Relaxed structures from a DFT study of Zn on Ga's site at the Ga core of the 90° Shockley partial in GaP (F-43m)

They can include metastable forms and reference structures, such as a clean host or a free molecule. Learned potentials proposed many of the starting structures, and made any amorphous part.

The defect in the dipole's cell (Ga287P288Zn, charge +3), relaxed in r2SCAN:
576
Lattice="18.8726 -18.9398 0.0166 21.1277 18.9398 -0.0294 0 0 15.4207" pbc="T T T"
P 19.64 -16.181 0.023
Ga 21.835 -15.373 0.033
P 15.071 -13.023 0.016
P 21.742 -13.013 0.018
Ga 17.302 -12.232 0.015
Ga 23.929 -12.178 0.014
P 10.556 -9.873 0.026
P 23.915 -9.831 0.003
Ga 12.799 -9.073 0.006
Ga 28.375 -5.953 0.013
Ga 8.276 -5.888 0.025
P 28.441 -3.589 0.007
P 8.208 -3.51 0.032
Ga 3.663 -2.761 0.029
Ga 1.062 0.398 0.032
P 34.081 2.707 0.006
P 7.325 2.792 0.012
Ga 36.307 3.554 -0.005
P 16.058 5.945 -0.012
P 22.678 5.923 -0.012
P 29.427 5.857 0.033
Ga 18.272 6.72 -0.015
Ga 24.922 6.703 -0.003
Ga 31.674 6.672 0.003
P 11.667 9.068 -0.014
P 18.293 9.07 -0.006
P 24.957 9.07 -0.002
Ga 13.879 9.825 0.019
Ga 20.505 9.866 -0.01
Ga 27.194 9.859 0.013
P 20.468 12.225 -0.011
P 27.175 12.235 0.001
Ga 16.054 12.948 -0.011
Ga 22.684 13.016 -0.009
P 22.577 15.377 -0.014
Ga 18.132 16.147 -0.018
P 3.322 -0.404 0.099
Ga 7.655 0.428 0.11
Ga 29.413 3.469 0.085
P 13.854 12.166 0.063
Ga 30.663 -2.892 0.219
P 31.267 -0.601 0.748
P 33.333 -0.603 1.642
Ga 10.65 0.662 1.748
P 11.769 -3.465 1.828
Ga 23.414 0.409 1.834
P 16.325 -16.177 1.943
P 18.426 -13.018 1.942
P 25.032 -12.971 1.927
Ga 13.911 -12.269 1.944
Ga 20.638 -12.224 1.943
P 13.908 -9.881 1.938
P 20.609 -9.865 1.93
P 27.21 -9.833 1.916
Ga 16.154 -9.091 1.932
Ga 22.818 -9.063 1.931
Ga 29.433 -9.121 1.922
P 29.431 -6.793 1.929
P 9.447 -6.652 1.948
P 16.199 -6.717 1.923
P 22.853 -6.707 1.92
Ga 11.704 -5.862 1.891
Ga 18.445 -5.929 1.919
Ga 25.068 -5.925 1.92
P 18.573 -3.562 1.908
P 25.163 -3.567 1.909
Ga 33.756 -2.924 1.931
Ga 20.822 -2.754 1.904
Ga 27.38 -2.819 1.927
Ga 14.102 -2.742 1.88
P 27.703 -0.461 1.856
P 14.495 -0.409 1.877
P 21.151 -0.401 1.868
Ga 16.75 0.39 1.882
Ga 37.767 0.406 1.904
P 17.01 2.75 1.89
P 4.069 2.764 1.941
P 23.69 2.76 1.895
P 10.495 2.947 1.892
Ga 32.837 3.424 1.933
Ga 25.974 3.522 1.909
Ga 6.223 3.628 1.918
Ga 19.241 3.554 1.898
Ga 12.723 3.673 1.9
P 32.79 5.827 1.922
P 19.35 5.913 1.911
P 26.049 5.894 1.919
P 12.745 5.997 1.917
Ga 14.971 6.721 1.917
Ga 21.576 6.715 1.915
Ga 8.343 6.779 1.883
P 14.981 9.059 1.94
P 21.612 9.078 1.919
P 28.331 9.056 1.941
Ga 17.188 9.846 1.923
Ga 23.841 9.87 1.923
P 17.152 12.197 1.926
P 23.817 12.238 1.921
Ga 19.351 13 1.918
Ga 26.046 13.038 1.93
P 19.243 15.359 1.909
Ga 21.436 16.165 1.912
P 21.129 18.527 1.926
Ga 18.539 -15.375 1.951
Ga 9.435 -9.053 1.956
Ga 31.63 -6.05 2.034
P 4.839 -3.531 1.961
Ga 7.068 -2.695 1.992
Ga 4.463 0.414 2.008
Ga 28.307 6.664 1.964
P 6.776 -0.328 2.142
P 30.487 2.651 2.064
P 31.59 -3.715 2.168
Ga 29.858 0.363 2.37
P 11.327 -0.391 3.705
Ga 26.598 0.385 3.735
Ga 34.306 0.382 3.717
Ga 26.104 -9.092 3.848
P 26.113 -6.758 3.848
P 12.816 -6.658 3.843
P 19.546 -6.719 3.845
Ga 15.085 -5.916 3.846
Ga 21.77 -5.918 3.845
P 28.329 -3.763 3.842
P 21.891 -3.556 3.833
P 15.186 -3.543 3.832
Ga 17.476 -2.768 3.831
Ga 24.116 -2.761 3.832
Ga 10.715 -2.721 3.8
P 17.827 -0.413 3.807
P 24.387 -0.405 3.802
P 36.607 -0.419 3.768
Ga 13.54 0.444 3.792
Ga 20.09 0.405 3.808
P 34.051 2.73 3.839
P 13.746 2.789 3.809
P 20.332 2.76 3.823
Ga 36.3 3.543 3.832
Ga 15.967 3.566 3.817
Ga 22.583 3.56 3.824
Ga 9.411 3.752 3.845
P 16.042 5.916 3.842
P 22.687 5.923 3.837
P 9.444 6.062 3.815
Ga 18.261 6.703 3.837
Ga 24.932 6.709 3.844
Ga 11.661 6.775 3.838
P 11.662 9.099 3.849
P 18.286 9.056 3.846
P 24.972 9.084 3.847
Ga 20.499 9.858 3.846
P 20.464 12.217 3.845
Ga 22.678 13.01 3.846
P 22.568 15.37 3.841
Ga 18.132 16.166 3.828
P 19.652 -16.181 3.877
Ga 21.848 -15.375 3.886
P 15.067 -13.034 3.867
P 21.741 -13.021 3.871
Ga 17.299 -12.24 3.866
Ga 23.934 -12.216 3.867
P 10.556 -9.881 3.878
P 17.276 -9.875 3.858
P 23.903 -9.868 3.857
Ga 12.791 -9.055 3.86
Ga 19.504 -9.083 3.856
Ga 28.335 -6.081 3.855
Ga 8.332 -5.81 3.882
P 34.847 -3.621 3.875
P 8.347 -3.387 3.893
Ga 3.649 -2.767 3.88
P 3.344 -0.404 3.904
Ga 1.096 0.401 3.864
P 27.069 2.714 3.862
P 7.261 2.896 3.874
P 29.421 5.851 3.918
Ga 31.675 6.66 3.858
Ga 13.887 9.815 3.875
Ga 27.214 9.886 3.861
P 13.871 12.146 3.919
P 27.217 12.278 3.854
Ga 16.054 12.963 3.86
Ga 29.398 3.462 3.982
Ga 30.446 -2.92 4.097
Ga 7.717 0.599 4.161
P 29.878 -0.614 4.64
Ga 9.94 0.665 5.253
P 27.801 -0.603 5.502
P 33.428 -0.469 5.692
P 14.506 -0.416 5.735
P 21.134 -0.4 5.749
Ga 16.801 0.406 5.741
Ga 23.375 0.419 5.744
Ga 37.738 0.396 5.708
P 10.502 2.894 5.711
Ga 12.692 3.636 5.699
P 21.135 18.536 5.75
P 16.304 -16.185 5.792
Ga 18.527 -15.387 5.801
P 18.418 -13.028 5.796
P 25.029 -12.966 5.811
Ga 13.945 -12.232 5.796
Ga 20.632 -12.233 5.798
P 13.925 -9.857 5.784
P 20.603 -9.873 5.786
P 27.21 -9.828 5.781
Ga 9.437 -9.055 5.806
Ga 16.167 -9.081 5.783
Ga 22.812 -9.074 5.782
Ga 29.431 -9.104 5.798
P 29.43 -6.772 5.804
P 9.449 -6.654 5.807
P 16.208 -6.713 5.768
P 22.843 -6.72 5.774
Ga 25.057 -5.952 5.775
Ga 11.705 -5.861 5.79
Ga 18.451 -5.928 5.77
P 4.814 -3.559 5.801
P 18.579 -3.562 5.754
P 25.132 -3.602 5.768
P 11.76 -3.455 5.798
Ga 27.343 -2.91 5.752
Ga 14.092 -2.779 5.784
Ga 20.827 -2.755 5.759
Ga 33.738 -2.833 5.787
Ga 7.031 -2.724 5.81
P 4.059 2.768 5.808
P 17.018 2.76 5.753
P 23.67 2.769 5.762
Ga 25.941 3.549 5.764
Ga 32.92 3.532 5.806
Ga 6.216 3.634 5.814
Ga 19.259 3.557 5.755
P 19.352 5.915 5.765
P 26.038 5.913 5.779
P 32.84 5.898 5.784
P 12.747 5.968 5.753
Ga 14.965 6.715 5.768
Ga 21.581 6.71 5.766
Ga 28.293 6.689 5.82
Ga 8.343 6.781 5.758
P 14.98 9.053 5.799
P 21.61 9.071 5.772
P 28.326 9.072 5.796
Ga 17.19 9.835 5.774
Ga 23.839 9.858 5.775
P 17.159 12.183 5.777
P 23.809 12.224 5.773
Ga 19.353 13.006 5.771
Ga 26.035 13.017 5.777
P 19.243 15.368 5.76
Ga 21.438 16.173 5.767
Ga 31.638 -6.039 5.859
P 31.608 -3.7 5.944
P 6.544 -0.394 5.931
Ga 4.327 0.408 5.87
P 30.683 2.697 5.924
Ga 31.288 0.404 6.228
P 10.009 -0.335 7.497
P 24.542 -0.404 7.609
Ga 26.852 0.389 7.569
Ga 34.543 0.367 7.574
Ga 9.447 3.693 7.638
P 19.64 -16.181 7.734
Ga 21.835 -15.373 7.743
P 15.071 -13.024 7.727
P 21.741 -13.014 7.728
Ga 17.303 -12.236 7.725
Ga 23.928 -12.178 7.724
P 10.556 -9.874 7.736
P 17.277 -9.871 7.714
P 23.915 -9.831 7.713
Ga 12.799 -9.077 7.716
Ga 19.505 -9.08 7.713
Ga 26.123 -9.046 7.705
P 12.839 -6.693 7.698
P 19.546 -6.715 7.701
P 26.154 -6.699 7.706
Ga 28.374 -5.951 7.723
Ga 8.275 -5.889 7.735
Ga 15.101 -5.939 7.7
Ga 21.772 -5.917 7.701
P 15.23 -3.567 7.685
P 21.897 -3.551 7.689
P 28.44 -3.587 7.718
P 34.839 -3.648 7.701
P 8.205 -3.511 7.743
Ga 3.663 -2.761 7.74
Ga 17.504 -2.776 7.686
Ga 24.127 -2.75 7.689
Ga 10.442 -2.702 7.667
P 17.83 -0.419 7.67
P 36.752 -0.426 7.668
Ga 1.062 0.397 7.743
Ga 20.074 0.406 7.671
Ga 13.889 0.635 7.658
P 27.105 2.734 7.667
P 34.081 2.706 7.716
P 7.322 2.794 7.721
P 20.329 2.76 7.686
P 13.741 2.909 7.674
Ga 16.005 3.612 7.683
Ga 22.578 3.566 7.689
Ga 36.307 3.553 7.705
P 16.053 5.947 7.698
P 22.679 5.924 7.698
P 29.427 5.857 7.743
P 9.448 6.014 7.675
Ga 11.663 6.736 7.683
Ga 18.276 6.718 7.695
Ga 24.923 6.704 7.708
Ga 31.674 6.671 7.713
P 11.667 9.065 7.696
P 18.291 9.069 7.705
P 24.957 9.071 7.708
Ga 13.879 9.823 7.729
Ga 20.505 9.864 7.7
Ga 27.195 9.859 7.723
P 20.467 12.224 7.7
P 27.175 12.235 7.712
Ga 16.054 12.946 7.7
Ga 22.683 13.015 7.702
P 22.577 15.377 7.696
Ga 18.132 16.147 7.692
P 3.322 -0.404 7.81
Ga 7.65 0.431 7.819
Ga 29.413 3.469 7.795
P 13.854 12.164 7.773
Ga 30.663 -2.891 7.93
P 31.267 -0.601 8.458
P 33.333 -0.603 9.353
P 11.76 -3.469 9.539
Ga 23.42 0.409 9.545
Ga 10.606 0.656 9.479
P 25.03 -12.97 9.638
P 13.908 -9.883 9.648
P 20.609 -9.865 9.642
P 27.209 -9.831 9.626
Ga 16.155 -9.097 9.642
Ga 22.818 -9.063 9.642
Ga 29.432 -9.12 9.631
P 29.43 -6.792 9.638
P 16.203 -6.724 9.633
P 22.854 -6.707 9.631
Ga 11.703 -5.869 9.602
Ga 18.447 -5.934 9.628
Ga 25.068 -5.925 9.631
P 18.578 -3.565 9.619
P 25.164 -3.566 9.62
Ga 33.756 -2.924 9.641
Ga 14.091 -2.775 9.58
Ga 20.828 -2.756 9.614
Ga 27.38 -2.818 9.638
P 27.703 -0.46 9.567
P 14.515 -0.411 9.59
P 21.158 -0.402 9.581
Ga 16.802 0.409 9.594
Ga 37.767 0.406 9.615
P 17.018 2.762 9.611
P 23.691 2.76 9.607
P 10.479 2.944 9.605
Ga 32.837 3.423 9.644
Ga 25.976 3.522 9.62
Ga 6.222 3.628 9.631
Ga 19.256 3.561 9.613
Ga 12.706 3.657 9.65
P 32.79 5.826 9.633
P 19.352 5.917 9.623
P 26.049 5.894 9.63
P 12.745 5.983 9.621
Ga 14.97 6.717 9.635
Ga 21.579 6.718 9.626
Ga 8.34 6.781 9.595
P 21.612 9.079 9.63
Ga 17.187 9.843 9.635
Ga 23.841 9.871 9.634
P 17.151 12.195 9.637
P 23.817 12.238 9.632
Ga 19.351 12.999 9.629
Ga 26.046 13.038 9.641
P 19.243 15.358 9.62
Ga 21.436 16.165 9.623
P 21.129 18.526 9.636
P 16.325 -16.177 9.653
Ga 18.54 -15.376 9.662
P 18.426 -13.019 9.653
Ga 13.911 -12.27 9.655
Ga 20.638 -12.225 9.654
Ga 9.435 -9.054 9.667
P 9.445 -6.653 9.658
Ga 31.629 -6.05 9.744
P 4.839 -3.53 9.672
Ga 7.067 -2.694 9.704
Ga 4.463 0.415 9.719
P 4.069 2.764 9.651
Ga 28.307 6.663 9.675
P 14.979 9.055 9.651
P 28.33 9.055 9.651
P 30.487 2.651 9.774
P 31.59 -3.715 9.879
P 6.78 -0.326 9.854
Ga 29.858 0.363 10.081
P 11.326 -0.395 11.412
Ga 26.598 0.385 11.447
Ga 34.306 0.382 11.428
Ga 15.085 -5.916 11.549
P 21.891 -3.556 11.545
P 15.186 -3.543 11.534
Ga 17.476 -2.767 11.537
Ga 24.117 -2.761 11.544
Ga 10.714 -2.725 11.52
P 17.827 -0.413 11.527
P 24.387 -0.405 11.515
P 36.606 -0.419 11.479
Ga 13.536 0.442 11.534
Ga 20.09 0.405 11.517
P 34.051 2.73 11.55
P 13.745 2.786 11.537
P 20.332 2.76 11.538
Ga 36.3 3.543 11.542
Ga 15.966 3.565 11.548
Ga 22.583 3.56 11.536
P 22.687 5.923 11.548
P 9.444 6.065 11.525
Ga 11.661 6.774 11.547
Ga 18.131 16.166 11.538
P 19.652 -16.181 11.588
Ga 21.848 -15.375 11.597
P 15.067 -13.034 11.578
P 21.741 -13.021 11.582
Ga 17.299 -12.24 11.578
Ga 23.934 -12.216 11.579
P 10.556 -9.881 11.588
P 17.276 -9.875 11.57
P 23.903 -9.868 11.568
Ga 12.791 -9.056 11.571
Ga 19.504 -9.083 11.567
Ga 26.104 -9.092 11.559
P 26.113 -6.757 11.559
P 12.816 -6.659 11.554
P 19.546 -6.719 11.557
Ga 28.335 -6.081 11.566
Ga 21.77 -5.918 11.556
Ga 8.332 -5.811 11.594
P 28.329 -3.763 11.553
P 34.846 -3.621 11.585
P 8.347 -3.387 11.604
Ga 3.649 -2.767 11.591
P 3.344 -0.404 11.614
Ga 1.096 0.402 11.574
P 27.069 2.714 11.574
P 7.259 2.895 11.585
Ga 9.407 3.757 11.566
P 16.041 5.915 11.557
P 29.421 5.851 11.629
Ga 18.261 6.703 11.552
Ga 24.932 6.709 11.554
Ga 31.675 6.66 11.569
P 11.663 9.099 11.554
P 18.286 9.056 11.557
P 24.972 9.084 11.558
Ga 13.887 9.815 11.586
Ga 20.499 9.858 11.557
Ga 27.214 9.886 11.571
P 13.871 12.145 11.629
P 20.464 12.217 11.556
P 27.217 12.278 11.564
Ga 16.054 12.963 11.57
Ga 22.678 13.01 11.557
P 22.568 15.37 11.552
Ga 29.398 3.462 11.693
Ga 30.446 -2.92 11.807
Ga 7.728 0.6 11.874
P 29.878 -0.614 12.351
Ga 9.953 0.666 12.973
P 27.801 -0.604 13.213
P 33.428 -0.469 13.402
Ga 37.739 0.396 13.419
P 10.508 2.898 13.42
Ga 12.705 3.644 13.448
P 16.304 -16.184 13.502
Ga 18.527 -15.386 13.512
P 18.418 -13.027 13.508
P 25.03 -12.966 13.522
Ga 13.945 -12.23 13.506
Ga 20.632 -12.233 13.509
P 13.925 -9.856 13.495
P 20.603 -9.873 13.498
P 27.211 -9.828 13.492
Ga 9.437 -9.054 13.517
Ga 16.165 -9.076 13.493
Ga 22.812 -9.074 13.493
Ga 29.432 -9.106 13.506
P 29.431 -6.773 13.513
P 9.451 -6.653 13.518
P 16.204 -6.706 13.478
P 22.843 -6.72 13.486
Ga 25.057 -5.952 13.486
Ga 11.706 -5.855 13.501
Ga 18.448 -5.924 13.48
P 4.815 -3.559 13.512
P 18.574 -3.559 13.465
P 25.131 -3.602 13.48
P 11.771 -3.453 13.508
Ga 27.343 -2.91 13.464
Ga 20.822 -2.754 13.469
Ga 33.738 -2.833 13.497
Ga 7.032 -2.722 13.522
Ga 14.104 -2.743 13.483
P 14.486 -0.411 13.451
P 21.127 -0.399 13.461
Ga 16.747 0.387 13.452
Ga 23.37 0.419 13.455
P 17.009 2.748 13.474
P 4.059 2.767 13.519
P 23.668 2.768 13.473
Ga 25.939 3.548 13.475
Ga 32.921 3.532 13.516
Ga 6.216 3.632 13.527
Ga 19.243 3.551 13.469
P 19.35 5.911 13.477
P 26.037 5.913 13.49
P 32.84 5.899 13.494
P 12.745 5.976 13.457
Ga 14.964 6.716 13.486
Ga 21.578 6.708 13.477
Ga 28.292 6.689 13.53
Ga 8.345 6.781 13.471
P 14.98 9.056 13.51
P 21.61 9.07 13.483
P 28.326 9.072 13.506
Ga 17.191 9.836 13.486
Ga 23.839 9.858 13.486
P 17.16 12.185 13.487
P 23.809 12.223 13.484
Ga 19.353 13.007 13.481
Ga 26.035 13.017 13.488
P 19.243 15.369 13.47
Ga 21.438 16.173 13.477
P 21.135 18.536 13.46
Ga 31.638 -6.039 13.569
P 6.545 -0.391 13.64
Ga 4.329 0.407 13.58
P 30.683 2.697 13.635
P 31.608 -3.7 13.654
Ga 31.288 0.404 13.938
P 9.996 -0.337 15.207
P 24.539 -0.404 15.319
Ga 26.85 0.389 15.28
Ga 34.543 0.367 15.284
Ga 9.451 3.689 15.348
P 17.276 -9.867 15.425
Ga 19.503 -9.077 15.423
Ga 26.124 -9.046 15.416
P 12.84 -6.69 15.409
P 19.544 -6.712 15.411
P 26.155 -6.699 15.417
Ga 15.1 -5.923 15.41
Ga 21.77 -5.915 15.412
P 15.223 -3.556 15.395
P 34.84 -3.646 15.411
P 21.893 -3.549 15.399
Ga 17.494 -2.767 15.396
Ga 24.124 -2.75 15.399
Ga 10.449 -2.702 15.376
P 17.813 -0.414 15.38
P 36.752 -0.425 15.379
Ga 20.053 0.404 15.382
Zn 13.848 0.629 15.37
P 27.105 2.733 15.377
P 20.325 2.757 15.396
P 13.735 2.895 15.386
Ga 15.96 3.606 15.393
Ga 22.572 3.565 15.399
P 9.452 6.012 15.385
Ga 11.667 6.74 15.393
